Relaxed structures from a DFT study of Ag on Ga's site in GaN (P63mc)

They can include metastable forms and reference structures, such as a clean host or a free molecule. Learned potentials proposed many of the starting structures, and made any amorphous part.

The perfect supercell (150 Ga and 150 N atoms), relaxed in DD-r2SCAN (18.4% exact exchange):
300
Lattice="15.8551 0 0 -7.9275 13.7309 0 0 0 15.4707" pbc="T T T"
Ga -0.001 1.831 -0.001
Ga 3.17 1.831 -0.001
Ga 6.341 1.831 -0.001
Ga 9.512 1.831 -0.001
Ga 12.683 1.831 -0.001
Ga -1.586 4.577 -0.001
Ga 1.585 4.577 -0.001
Ga 4.756 4.577 -0.001
Ga 7.927 4.577 -0.001
Ga 11.098 4.577 -0.001
Ga -3.172 7.323 -0.001
Ga -0.001 7.323 -0.001
Ga 3.17 7.323 -0.001
Ga 6.341 7.323 -0.001
Ga 9.512 7.323 -0.001
Ga -4.757 10.07 -0.001
Ga -1.586 10.069 -0.001
Ga 1.585 10.069 -0.001
Ga 4.756 10.07 -0.001
Ga 7.927 10.07 -0.001
Ga -6.343 12.816 -0.001
Ga -3.172 12.816 -0.001
Ga -0.001 12.816 -0.001
Ga 3.17 12.816 -0.001
Ga 6.341 12.816 -0.001
N -0.001 1.831 1.944
N 3.17 1.831 1.944
N 6.341 1.831 1.944
N 9.512 1.831 1.944
N 12.683 1.831 1.944
N -1.586 4.577 1.944
N 1.585 4.577 1.944
N 4.756 4.577 1.944
N 7.927 4.577 1.944
N 11.098 4.577 1.944
N -3.172 7.323 1.944
N -0.001 7.323 1.944
N 3.17 7.323 1.944
N 6.341 7.323 1.944
N 9.512 7.323 1.944
N -4.757 10.07 1.944
N -1.586 10.069 1.944
N 1.585 10.069 1.944
N 4.756 10.07 1.944
N 7.927 10.07 1.944
N -6.343 12.816 1.944
N -3.172 12.816 1.944
N -0.001 12.816 1.944
N 3.17 12.816 1.944
N 6.341 12.816 1.944
Ga 1.585 0.916 2.578
Ga 4.756 0.915 2.578
Ga 7.927 0.915 2.578
Ga 11.098 0.916 2.578
Ga 14.269 0.916 2.578
Ga -0.001 3.662 2.578
Ga 3.17 3.662 2.578
Ga 6.341 3.662 2.578
Ga 9.512 3.662 2.578
Ga 12.683 3.662 2.578
Ga -1.586 6.408 2.578
Ga 1.585 6.408 2.578
Ga 4.756 6.408 2.578
Ga 7.927 6.408 2.578
Ga 11.098 6.408 2.578
Ga -3.172 9.154 2.578
Ga -0.001 9.154 2.578
Ga 3.17 9.154 2.578
Ga 6.341 9.154 2.578
Ga 9.512 9.154 2.578
Ga -4.757 11.9 2.578
Ga -1.586 11.9 2.578
Ga 1.585 11.9 2.578
Ga 4.756 11.9 2.578
Ga 7.927 11.9 2.578
N 1.585 0.916 4.523
N 4.756 0.915 4.523
N 7.927 0.915 4.523
N 11.098 0.916 4.523
N 14.269 0.916 4.523
N -0.001 3.662 4.523
N 3.17 3.662 4.523
N 6.341 3.662 4.523
N 9.512 3.662 4.523
N 12.683 3.662 4.523
N -1.586 6.408 4.523
N 1.585 6.408 4.523
N 4.756 6.408 4.523
N 7.927 6.408 4.523
N 11.098 6.408 4.523
N -3.172 9.154 4.523
N -0.001 9.154 4.523
N 3.17 9.154 4.523
N 6.341 9.154 4.523
N 9.512 9.154 4.523
N -4.757 11.9 4.523
N -1.586 11.9 4.523
N 1.585 11.9 4.523
N 4.756 11.9 4.523
N 7.927 11.9 4.522
Ga -0.001 1.831 5.156
Ga 3.17 1.831 5.156
Ga 6.341 1.831 5.156
Ga 9.512 1.831 5.156
Ga 12.683 1.831 5.156
Ga -1.586 4.577 5.156
Ga 1.585 4.577 5.156
Ga 4.756 4.577 5.156
Ga 7.927 4.577 5.156
Ga 11.098 4.577 5.156
Ga -3.172 7.323 5.156
Ga -0.001 7.323 5.156
Ga 3.17 7.323 5.156
Ga 6.341 7.323 5.156
Ga 9.512 7.323 5.156
Ga -4.757 10.069 5.156
Ga -1.586 10.069 5.156
Ga 1.585 10.069 5.156
Ga 4.756 10.069 5.156
Ga 7.927 10.07 5.156
Ga -6.343 12.816 5.156
Ga -3.172 12.816 5.156
Ga -0.001 12.816 5.156
Ga 3.17 12.816 5.156
Ga 6.341 12.816 5.156
N -0.001 1.831 7.101
N 3.17 1.831 7.101
N 6.341 1.831 7.101
N 9.512 1.831 7.101
N 12.683 1.831 7.101
N -1.586 4.577 7.101
N 1.585 4.577 7.101
N 4.756 4.577 7.101
N 7.927 4.577 7.101
N 11.098 4.577 7.101
N -3.172 7.323 7.101
N -0.001 7.323 7.101
N 3.17 7.323 7.101
N 6.341 7.323 7.101
N 9.512 7.323 7.101
N -4.757 10.069 7.101
N -1.586 10.069 7.101
N 1.585 10.069 7.101
N 4.756 10.069 7.101
N 7.927 10.069 7.101
N -6.343 12.816 7.101
N -3.172 12.816 7.101
N -0.001 12.815 7.101
N 3.17 12.816 7.101
N 6.341 12.816 7.101
Ga 1.585 0.915 7.734
Ga 4.756 0.915 7.734
Ga 7.927 0.915 7.734
Ga 11.098 0.915 7.734
Ga 14.269 0.916 7.734
Ga -0.001 3.662 7.734
Ga 3.17 3.662 7.734
Ga 6.341 3.662 7.734
Ga 9.512 3.662 7.734
Ga 12.683 3.662 7.734
Ga -1.586 6.408 7.734
Ga 1.585 6.408 7.734
Ga 4.756 6.408 7.734
Ga 7.927 6.408 7.734
Ga 11.098 6.408 7.734
Ga -3.172 9.154 7.734
Ga -0.001 9.154 7.734
Ga 3.17 9.154 7.734
Ga 6.341 9.154 7.734
Ga 9.512 9.154 7.734
Ga -4.757 11.9 7.734
Ga -1.586 11.9 7.734
Ga 1.585 11.9 7.734
Ga 4.756 11.9 7.734
Ga 7.927 11.9 7.734
N 1.585 0.916 9.679
N 4.756 0.915 9.679
N 7.927 0.915 9.679
N 11.098 0.915 9.679
N 14.269 0.916 9.679
N -0.001 3.662 9.679
N 3.17 3.662 9.679
N 6.341 3.662 9.679
N 9.512 3.662 9.679
N 12.683 3.662 9.679
N -1.586 6.408 9.679
N 1.585 6.408 9.679
N 4.756 6.408 9.679
N 7.927 6.408 9.679
N 11.098 6.408 9.679
N -3.172 9.154 9.679
N -0.001 9.154 9.679
N 3.17 9.154 9.679
N 6.341 9.154 9.679
N 9.512 9.154 9.679
N -4.757 11.9 9.679
N -1.586 11.9 9.679
N 1.585 11.9 9.679
N 4.756 11.9 9.679
N 7.927 11.9 9.679
Ga -0.001 1.831 10.313
Ga 3.17 1.831 10.313
Ga 6.341 1.831 10.313
Ga 9.512 1.831 10.313
Ga 12.683 1.831 10.313
Ga -1.586 4.577 10.313
Ga 1.585 4.577 10.313
Ga 4.756 4.577 10.313
Ga 7.927 4.577 10.313
Ga 11.098 4.577 10.313
Ga -3.172 7.323 10.313
Ga -0.001 7.323 10.313
Ga 3.17 7.323 10.313
Ga 6.341 7.323 10.313
Ga 9.512 7.323 10.313
Ga -4.757 10.069 10.313
Ga -1.586 10.069 10.313
Ga 1.585 10.069 10.313
Ga 4.756 10.069 10.313
Ga 7.927 10.069 10.313
Ga -6.343 12.816 10.313
Ga -3.172 12.816 10.313
Ga -0.001 12.815 10.313
Ga 3.17 12.816 10.313
Ga 6.341 12.816 10.313
N -0.001 1.831 12.258
N 3.17 1.831 12.258
N 6.341 1.831 12.258
N 9.512 1.831 12.258
N 12.683 1.831 12.258
N -1.586 4.577 12.258
N 1.585 4.577 12.258
N 4.756 4.577 12.258
N 7.927 4.577 12.258
N 11.098 4.577 12.258
N -3.172 7.323 12.258
N -0.001 7.323 12.258
N 3.17 7.323 12.258
N 6.341 7.323 12.258
N 9.512 7.323 12.258
N -4.757 10.07 12.258
N -1.586 10.069 12.258
N 1.585 10.069 12.258
N 4.756 10.069 12.258
N 7.927 10.07 12.258
N -6.343 12.816 12.258
N -3.172 12.816 12.258
N -0.001 12.816 12.258
N 3.17 12.816 12.258
N 6.341 12.816 12.258
Ga 1.585 0.916 12.891
Ga 4.756 0.915 12.891
Ga 7.927 0.915 12.891
Ga 11.098 0.916 12.891
Ga 14.269 0.916 12.891
Ga -0.001 3.662 12.891
Ga 3.17 3.662 12.891
Ga 6.341 3.662 12.891
Ga 9.512 3.662 12.891
Ga 12.683 3.662 12.891
Ga -1.586 6.408 12.891
Ga 1.585 6.408 12.891
Ga 4.756 6.408 12.891
Ga 7.927 6.408 12.891
Ga 11.098 6.408 12.891
Ga -3.172 9.154 12.891
Ga -0.001 9.154 12.891
Ga 3.17 9.154 12.891
Ga 6.341 9.154 12.891
Ga 9.512 9.154 12.891
Ga -4.757 11.9 12.891
Ga -1.586 11.9 12.891
Ga 1.585 11.9 12.891
Ga 4.756 11.9 12.891
Ga 7.927 11.9 12.891
N 1.585 0.916 14.836
N 4.756 0.916 14.836
N 7.927 0.916 14.836
N 11.098 0.916 14.836
N 14.269 0.916 14.836
N -0.001 3.662 14.836
N 3.17 3.662 14.836
N 6.341 3.662 14.836
N 9.512 3.662 14.836
N 12.683 3.662 14.836
N -1.586 6.408 14.836
N 1.585 6.408 14.836
N 4.756 6.408 14.836
N 7.927 6.408 14.836
N 11.098 6.408 14.836
N -3.172 9.154 14.836
N -0.001 9.154 14.836
N 3.17 9.154 14.836
N 6.341 9.154 14.836
N 9.512 9.154 14.836
N -4.757 11.9 14.836
N -1.586 11.9 14.836
N 1.585 11.9 14.836
N 4.756 11.9 14.836
N 7.927 11.9 14.836

A periodic cell (1 Ag, 149 Ga and 150 N atoms, net moment 2 μB), relaxed in DD-r2SCAN (18.4% exact exchange):
300
Lattice="15.8551 0 0 -7.9275 13.7309 0 0 0 15.4707" pbc="T T T"
Ga 6.364 1.832 0
Ga 9.503 1.834 0.002
Ga 12.636 1.85 0.017
Ga -1.626 4.608 0.017
Ga 1.613 4.592 0.012
Ga 7.924 4.581 -0.001
Ga 11.085 4.585 0.002
Ga -3.179 7.33 0.002
Ga -0.002 7.324 -0.001
Ga 3.177 7.327 0
Ga 6.342 7.323 -0.001
Ga 9.508 7.323 -0.001
Ga -4.747 10.05 0
Ga 1.586 10.069 -0.001
Ga 4.756 10.062 0
Ga 3.169 12.817 -0.001
Ga 6.343 12.784 0.012
N 3.174 1.83 1.939
N 6.345 1.833 1.946
N 9.506 1.834 1.947
N 4.753 4.577 1.943
N 7.924 4.58 1.945
N 11.092 4.58 1.947
N -3.178 7.327 1.947
N -0.002 7.323 1.946
N 3.171 7.325 1.945
N 6.34 7.324 1.944
N 9.509 7.324 1.945
N -4.758 10.065 1.946
N -1.586 10.068 1.943
N 1.585 10.069 1.944
N 4.755 10.068 1.945
N 7.926 10.072 1.943
N -6.34 12.813 1.939
N -3.17 12.815 1.939
N 0 12.816 1.943
N 3.169 12.817 1.946
N 12.665 1.837 1.955
N -1.601 4.59 1.955
N 1.583 4.58 1.951
N 6.338 12.815 1.951
N -0.03 1.848 2.134
Ga 1.603 0.905 2.581
Ga 4.76 0.914 2.574
Ga 7.924 0.915 2.581
Ga 11.083 0.915 2.585
Ga 14.227 0.906 2.606
Ga -0.013 3.703 2.606
Ga 3.17 3.657 2.578
Ga 6.34 3.663 2.578
Ga 9.507 3.664 2.581
Ga 12.674 3.667 2.591
Ga -1.593 6.421 2.585
Ga 1.586 6.414 2.581
Ga 4.756 6.407 2.578
Ga 7.925 6.409 2.579
Ga 11.093 6.411 2.581
Ga -3.172 9.157 2.581
Ga -0.001 9.156 2.578
Ga 3.17 9.154 2.58
Ga 6.342 9.155 2.578
Ga 9.511 9.155 2.578
Ga -4.754 11.898 2.574
Ga -1.586 11.9 2.574
Ga 1.583 11.9 2.578
Ga 4.751 11.896 2.581
Ga 7.93 11.903 2.578
N 1.587 0.914 4.529
N 4.756 0.916 4.52
N 7.925 0.915 4.524
N 11.092 0.916 4.528
N 14.252 0.911 4.547
N -0.005 3.679 4.547
N 3.168 3.663 4.524
N 6.34 3.663 4.522
N 9.509 3.663 4.525
N 12.68 3.664 4.533
N -1.589 6.413 4.528
N 1.585 6.411 4.525
N 4.755 6.409 4.522
N 7.925 6.409 4.523
N 11.096 6.41 4.525
N -3.172 9.156 4.524
N -0.001 9.155 4.523
N 3.169 9.155 4.524
N 6.34 9.154 4.522
N 9.511 9.155 4.522
N -4.757 11.9 4.52
N -1.586 11.9 4.52
N 1.584 11.9 4.523
N 4.753 11.899 4.525
N 7.925 11.902 4.524
Ga -0.006 1.834 5.15
Ga 3.173 1.832 5.157
Ga 6.34 1.831 5.154
Ga 9.507 1.832 5.16
Ga 12.672 1.833 5.17
Ga -1.594 4.585 5.17
Ga 1.588 4.583 5.165
Ga 4.756 4.578 5.155
Ga 7.924 4.579 5.157
Ga 11.092 4.58 5.16
Ga -3.175 7.327 5.16
Ga -0.001 7.326 5.159
Ga 3.171 7.325 5.158
Ga 6.34 7.324 5.156
Ga 9.51 7.325 5.157
Ga -4.758 10.07 5.154
Ga -1.586 10.071 5.156
Ga 1.584 10.07 5.157
Ga 4.755 10.068 5.158
Ga 7.926 10.069 5.155
Ga -6.342 12.813 5.157
Ga -3.171 12.815 5.152
Ga -0.002 12.815 5.156
Ga 3.168 12.815 5.159
Ga 6.338 12.81 5.165
N -0.002 1.831 7.099
N 3.172 1.831 7.1
N 6.343 1.832 7.098
N 9.511 1.832 7.103
N 12.68 1.832 7.111
N -1.589 4.58 7.111
N 1.586 4.579 7.107
N 4.757 4.579 7.098
N 7.926 4.578 7.101
N 11.095 4.579 7.103
N -3.173 7.324 7.103
N -0.001 7.324 7.103
N 3.171 7.324 7.102
N 6.341 7.324 7.101
N 9.511 7.324 7.101
N -4.757 10.068 7.098
N -1.586 10.069 7.101
N 1.585 10.069 7.102
N 4.755 10.069 7.102
N 7.926 10.068 7.098
N -6.342 12.814 7.1
N -3.17 12.814 7.095
N 0 12.815 7.101
N 3.169 12.815 7.103
N 6.34 12.814 7.107
Ga 1.584 0.916 7.73
Ga 4.759 0.913 7.729
Ga 7.926 0.915 7.734
Ga 11.094 0.914 7.737
Ga 14.269 0.916 7.735
Ga -0.001 3.661 7.735
Ga 3.173 3.663 7.731
Ga 6.341 3.662 7.733
Ga 9.51 3.663 7.736
Ga 12.679 3.664 7.738
Ga -1.587 6.412 7.737
Ga 1.585 6.411 7.737
Ga 4.756 6.408 7.735
Ga 7.926 6.408 7.735
Ga 11.096 6.409 7.736
Ga -3.172 9.155 7.734
Ga -0.001 9.155 7.736
Ga 3.17 9.154 7.736
Ga 6.341 9.154 7.735
Ga 9.512 9.154 7.733
Ga -4.754 11.899 7.729
Ga -1.586 11.9 7.734
Ga 1.584 11.9 7.736
Ga 4.754 11.899 7.737
Ga 7.927 11.897 7.731
N 1.588 0.913 9.675
N 4.763 0.912 9.67
N 7.929 0.914 9.677
N 11.096 0.914 9.68
N 14.271 0.916 9.682
N 0 3.66 9.682
N 3.174 3.665 9.671
N 6.342 3.662 9.677
N 9.512 3.662 9.68
N 12.68 3.664 9.679
N -1.585 6.41 9.68
N 1.585 6.41 9.68
N 4.757 6.408 9.679
N 7.927 6.408 9.679
N 11.097 6.408 9.68
N -3.169 9.153 9.677
N 0.001 9.153 9.68
N 3.171 9.154 9.68
N 6.342 9.153 9.679
N 9.513 9.153 9.677
N -4.75 11.896 9.67
N -1.584 11.899 9.678
N 1.586 11.899 9.68
N 4.755 11.899 9.68
N 7.926 11.895 9.671
Ga 0.005 1.828 10.313
Ga 3.181 1.832 10.297
Ga 6.344 1.83 10.31
Ga 9.512 1.831 10.313
Ga 12.68 1.833 10.306
Ga -1.589 4.579 10.306
Ga 1.59 4.578 10.305
Ga 4.758 4.577 10.312
Ga 7.926 4.577 10.313
Ga 11.096 4.578 10.315
Ga -3.172 7.324 10.313
Ga 0 7.323 10.315
Ga 3.172 7.323 10.313
Ga 6.342 7.323 10.313
Ga 9.512 7.324 10.313
Ga -4.755 10.068 10.31
Ga -1.585 10.069 10.313
Ga 1.586 10.069 10.314
Ga 4.757 10.068 10.313
Ga 7.928 10.068 10.312
Ga -6.339 12.806 10.297
Ga -3.17 12.814 10.311
Ga 0 12.815 10.313
Ga 3.171 12.815 10.315
Ga 6.343 12.811 10.305
N 3.195 1.839 12.229
N 12.679 1.836 12.249
N -1.593 4.579 12.249
N 1.592 4.578 12.25
N -6.337 12.79 12.229
N 6.344 12.809 12.25
N 0.012 1.823 12.27
N 6.35 1.832 12.252
N 9.514 1.833 12.256
N 4.759 4.579 12.257
N 7.927 4.578 12.257
N 11.096 4.578 12.259
N -3.172 7.321 12.256
N 0 7.32 12.26
N 3.172 7.323 12.258
N 6.341 7.323 12.258
N 9.512 7.322 12.257
N -4.753 10.061 12.252
N -1.584 10.067 12.257
N 1.587 10.068 12.258
N 4.757 10.068 12.258
N 7.927 10.066 12.257
N -3.168 12.814 12.255
N 0.003 12.815 12.257
N 3.173 12.816 12.26
Ga 1.631 0.889 12.865
Ga 4.766 0.915 12.891
Ga 7.93 0.915 12.89
Ga 11.097 0.917 12.892
Ga 14.265 0.913 12.861
Ga 0 3.667 12.86
Ga 3.175 3.656 12.886
Ga 6.343 3.66 12.89
Ga 9.511 3.662 12.891
Ga 12.681 3.663 12.89
Ga -1.588 6.408 12.892
Ga 1.588 6.406 12.891
Ga 4.757 6.407 12.891
Ga 7.927 6.408 12.89
Ga 11.097 6.409 12.891
Ga -3.169 9.151 12.89
Ga 0.001 9.153 12.892
Ga 3.172 9.153 12.89
Ga 6.343 9.153 12.891
Ga 9.515 9.153 12.89
Ga -4.752 11.892 12.891
Ga -1.583 11.899 12.891
Ga 1.587 11.899 12.892
Ga 4.758 11.899 12.891
Ga 7.934 11.899 12.886
N 1.813 0.784 14.738
N 14.096 0.842 14.79
N 4.813 0.91 14.832
N 7.937 0.912 14.834
N 11.074 0.916 14.837
N 3.176 3.656 14.834
N 6.346 3.663 14.835
N 9.507 3.664 14.837
N 12.67 3.669 14.839
N -0.023 3.848 14.79
N -1.598 6.429 14.837
N 1.592 6.418 14.837
N 4.758 6.407 14.837
N 7.925 6.409 14.835
N 11.093 6.411 14.837
N -3.163 9.147 14.834
N 9.513 9.15 14.835
N 0.004 9.152 14.837
N 3.171 9.154 14.835
N 6.343 9.153 14.837
N -4.724 11.853 14.832
N -1.574 11.893 14.834
N 1.589 11.897 14.837
N 4.75 11.889 14.837
N 7.934 11.898 14.834
Ag 0.058 1.797 15.46
Ga 3.215 1.811 15.456
Ga 4.76 4.575 15.468
Ga -1.583 10.067 15.468
Ga 7.931 10.067 15.468
Ga -6.304 12.787 15.456
Ga -3.163 12.811 15.46
Ga 0.003 12.814 15.468

A periodic cell (1 Ag, 149 Ga and 150 N atoms, charge -1, net moment 1 μB), relaxed in DD-r2SCAN (18.4% exact exchange):
300
Lattice="15.8551 0 0 -7.9275 13.7309 0 0 0 15.4707" pbc="T T T"
Ga -0.004 1.829 -0.001
Ga 3.16 1.842 0.001
Ga 9.522 1.842 0.001
Ga 12.686 1.829 -0.001
Ga 1.59 4.563 0.001
Ga 11.093 4.563 0.001
Ag -1.586 10.07 -0.001
Ga 4.77 10.072 0.001
Ga 7.912 10.072 0.001
Ga 6.341 12.819 -0.001
N -0.002 1.83 1.946
N 3.165 1.835 1.949
N 6.341 1.832 1.943
N 9.518 1.835 1.949
N 12.685 1.83 1.946
N -1.586 4.575 1.945
N 1.585 4.57 1.949
N 4.755 4.577 1.945
N 7.928 4.577 1.945
N 11.097 4.57 1.949
N -3.177 7.312 1.947
N 0.004 7.312 1.947
N 3.172 7.323 1.943
N 6.341 7.324 1.945
N 9.511 7.323 1.943
N -4.769 10.071 1.947
N 1.597 10.071 1.947
N 4.762 10.072 1.949
N 7.921 10.072 1.949
N -6.345 12.817 1.945
N -3.179 12.826 1.947
N 0.007 12.826 1.947
N 3.172 12.817 1.945
N 6.341 12.818 1.946
N -1.585 10.07 2.141
Ga 1.584 0.915 2.577
Ga 4.753 0.921 2.575
Ga 7.93 0.921 2.575
Ga 11.099 0.915 2.578
Ga 14.269 0.915 2.579
Ga -0.002 3.661 2.577
Ga 3.171 3.662 2.58
Ga 6.341 3.661 2.574
Ga 9.512 3.662 2.58
Ga 12.684 3.661 2.577
Ga -1.586 6.41 2.574
Ga 1.588 6.403 2.575
Ga 4.756 6.408 2.574
Ga 7.927 6.408 2.574
Ga 11.095 6.403 2.575
Ga -3.2 9.138 2.581
Ga 0.028 9.137 2.581
Ga 3.176 9.154 2.575
Ga 6.341 9.154 2.58
Ga 9.507 9.154 2.575
Ga -4.755 11.899 2.574
Ga -1.586 11.934 2.581
Ga 1.583 11.899 2.574
Ga 4.756 11.901 2.578
Ga 7.927 11.901 2.577
N 1.584 0.916 4.524
N 4.755 0.92 4.523
N 7.928 0.92 4.523
N 11.099 0.916 4.524
N 14.269 0.915 4.524
N -0.001 3.66 4.524
N 3.171 3.662 4.526
N 6.341 3.663 4.521
N 9.511 3.662 4.526
N 12.683 3.66 4.524
N -1.586 6.407 4.524
N 1.588 6.405 4.523
N 4.757 6.407 4.521
N 7.926 6.407 4.521
N 11.095 6.405 4.523
N -3.183 9.148 4.534
N 0.011 9.147 4.535
N 3.175 9.153 4.523
N 6.341 9.153 4.526
N 9.508 9.153 4.523
N -4.758 11.901 4.524
N -1.586 11.913 4.535
N 1.586 11.901 4.524
N 4.757 11.901 4.524
N 7.926 11.901 4.524
Ga -1.586 10.069 5.14
Ga -0.001 1.831 5.157
Ga 3.17 1.832 5.156
Ga 6.341 1.832 5.154
Ga 9.513 1.832 5.156
Ga 12.683 1.831 5.157
Ga -1.586 4.577 5.154
Ga 1.585 4.576 5.156
Ga 4.757 4.578 5.156
Ga 7.926 4.578 5.156
Ga 11.098 4.576 5.156
Ga -3.174 7.32 5.158
Ga 0.001 7.319 5.158
Ga 3.171 7.323 5.154
Ga 6.341 7.322 5.156
Ga 9.511 7.323 5.154
Ga -4.761 10.07 5.158
Ga 1.589 10.07 5.158
Ga 4.757 10.07 5.156
Ga 7.926 10.07 5.156
Ga -6.343 12.816 5.154
Ga -3.174 12.819 5.158
Ga 0.002 12.819 5.158
Ga 3.17 12.816 5.155
Ga 6.341 12.816 5.157
N -0.001 1.831 7.101
N 3.169 1.831 7.1
N 6.341 1.833 7.099
N 9.513 1.831 7.1
N 12.684 1.831 7.101
N -1.586 4.575 7.099
N 1.585 4.576 7.1
N 4.756 4.577 7.101
N 7.926 4.577 7.101
N 11.098 4.576 7.1
N -3.173 7.321 7.102
N 0 7.321 7.102
N 3.172 7.322 7.099
N 6.341 7.323 7.101
N 9.511 7.322 7.099
N -4.759 10.07 7.102
N -1.586 10.069 7.092
N 1.587 10.07 7.102
N 4.757 10.07 7.1
N 7.926 10.07 7.1
N -6.345 12.817 7.099
N -3.173 12.817 7.102
N 0.001 12.817 7.102
N 3.172 12.817 7.099
N 6.341 12.816 7.101
Ga 1.585 0.915 7.735
Ga 4.756 0.917 7.734
Ga 7.926 0.917 7.734
Ga 11.098 0.915 7.735
Ga 14.269 0.915 7.736
Ga -0.001 3.662 7.735
Ga 3.17 3.662 7.735
Ga 6.341 3.662 7.737
Ga 9.512 3.662 7.735
Ga 12.684 3.662 7.735
Ga -1.586 6.406 7.732
Ga 1.586 6.407 7.734
Ga 4.756 6.408 7.737
Ga 7.927 6.408 7.737
Ga 11.096 6.408 7.734
Ga -3.169 9.156 7.733
Ga -0.003 9.156 7.733
Ga 3.171 9.153 7.734
Ga 6.341 9.154 7.735
Ga 9.511 9.153 7.734
Ga -4.759 11.901 7.732
Ga -1.586 11.897 7.733
Ga 1.586 11.901 7.732
Ga 4.756 11.9 7.735
Ga 7.927 11.9 7.735
N 1.584 0.916 9.678
N 4.756 0.919 9.675
N 7.927 0.919 9.675
N 11.098 0.916 9.678
N 14.269 0.915 9.679
N -0.001 3.661 9.678
N 3.171 3.662 9.678
N 6.341 3.662 9.68
N 9.512 3.662 9.678
N 12.683 3.661 9.678
N -1.586 6.404 9.67
N 1.588 6.406 9.675
N 4.756 6.408 9.68
N 7.927 6.408 9.68
N 11.095 6.406 9.674
N -3.17 9.155 9.676
N -0.002 9.155 9.676
N 3.173 9.152 9.675
N 6.341 9.154 9.678
N 9.509 9.152 9.674
N -4.761 11.902 9.67
N -1.586 11.899 9.676
N 1.588 11.902 9.671
N 4.756 11.901 9.678
N 7.926 11.901 9.678
Ga 0 1.831 10.315
Ga 3.171 1.831 10.314
Ga 6.341 1.829 10.317
Ga 9.512 1.831 10.314
Ga 12.683 1.831 10.315
Ga -1.586 4.578 10.315
Ga 1.585 4.578 10.314
Ga 4.756 4.577 10.315
Ga 7.927 4.577 10.315
Ga 11.098 4.578 10.314
Ga -3.171 7.321 10.308
Ga -0.001 7.321 10.308
Ga 3.169 7.324 10.317
Ga 6.341 7.323 10.315
Ga 9.514 7.324 10.317
Ga -4.759 10.071 10.308
Ga -1.586 10.069 10.332
Ga 1.587 10.071 10.308
Ga 4.755 10.069 10.314
Ga 7.927 10.069 10.314
Ga -6.342 12.815 10.315
Ga -3.174 12.816 10.308
Ga 0.002 12.816 10.308
Ga 3.17 12.815 10.315
Ga 6.341 12.815 10.315
N -3.172 7.308 12.239
N -0.001 7.308 12.239
N -4.771 10.077 12.239
N 1.598 10.077 12.239
N -3.185 12.823 12.239
N 0.012 12.823 12.239
N -0.002 1.83 12.257
N 3.167 1.833 12.255
N 6.341 1.83 12.259
N 9.515 1.833 12.255
N 12.684 1.83 12.257
N -1.586 4.572 12.257
N 1.585 4.574 12.255
N 4.756 4.577 12.258
N 7.927 4.577 12.258
N 11.097 4.574 12.255
N 3.169 7.324 12.259
N 6.341 7.323 12.258
N 9.513 7.324 12.259
N -1.586 10.069 12.277
N 4.759 10.071 12.255
N 7.924 10.071 12.254
N -6.347 12.818 12.257
N 3.174 12.818 12.257
N 6.341 12.816 12.257
Ga 1.585 0.916 12.892
Ga 4.753 0.913 12.898
Ga 7.93 0.913 12.899
Ga 11.097 0.916 12.892
Ga 14.269 0.915 12.891
Ga 0 3.662 12.892
Ga 3.169 3.661 12.893
Ga 6.341 3.66 12.895
Ga 9.513 3.661 12.893
Ga 12.683 3.662 12.892
Ga -1.586 6.41 12.89
Ga 1.581 6.406 12.898
Ga 4.754 6.409 12.895
Ga 7.928 6.409 12.895
Ga 11.101 6.406 12.898
Ga -3.192 9.142 12.898
Ga 0.019 9.142 12.899
Ga 3.17 9.158 12.899
Ga 6.341 9.155 12.893
Ga 9.513 9.158 12.898
Ga -4.755 11.899 12.89
Ga -1.586 11.923 12.899
Ga 1.582 11.899 12.89
Ga 4.756 11.9 12.892
Ga 7.927 11.9 12.892
N 1.579 0.918 14.838
N 11.104 0.918 14.838
N 14.269 0.915 14.836
N 4.73 0.958 14.838
N 7.952 0.958 14.838
N -0.002 3.655 14.838
N 3.171 3.662 14.836
N 6.341 3.666 14.838
N 9.511 3.662 14.836
N 12.684 3.655 14.838
N -1.586 6.398 14.835
N 1.609 6.365 14.838
N 4.76 6.405 14.838
N 7.923 6.405 14.837
N 11.074 6.364 14.837
N -3.392 9.027 14.772
N 0.22 9.026 14.774
N 3.22 9.155 14.838
N 6.341 9.153 14.836
N 9.463 9.155 14.837
N -4.766 11.905 14.835
N 1.593 11.905 14.835
N 4.761 11.904 14.838
N 7.921 11.904 14.838
N -1.587 12.155 14.774
Ga 6.341 1.828 15.461
Ga -1.586 4.577 15.467
Ga 4.755 4.577 15.467
Ga 7.927 4.577 15.467
Ga -3.191 7.304 15.462
Ga 0.019 7.303 15.462
Ga 3.168 7.324 15.461
Ga 6.341 7.324 15.467
Ga 9.514 7.324 15.461
Ga -4.784 10.062 15.462
Ga 1.611 10.062 15.462
Ga -6.343 12.816 15.467
Ga -3.179 12.842 15.462
Ga 0.006 12.842 15.462
Ga 3.171 12.816 15.467
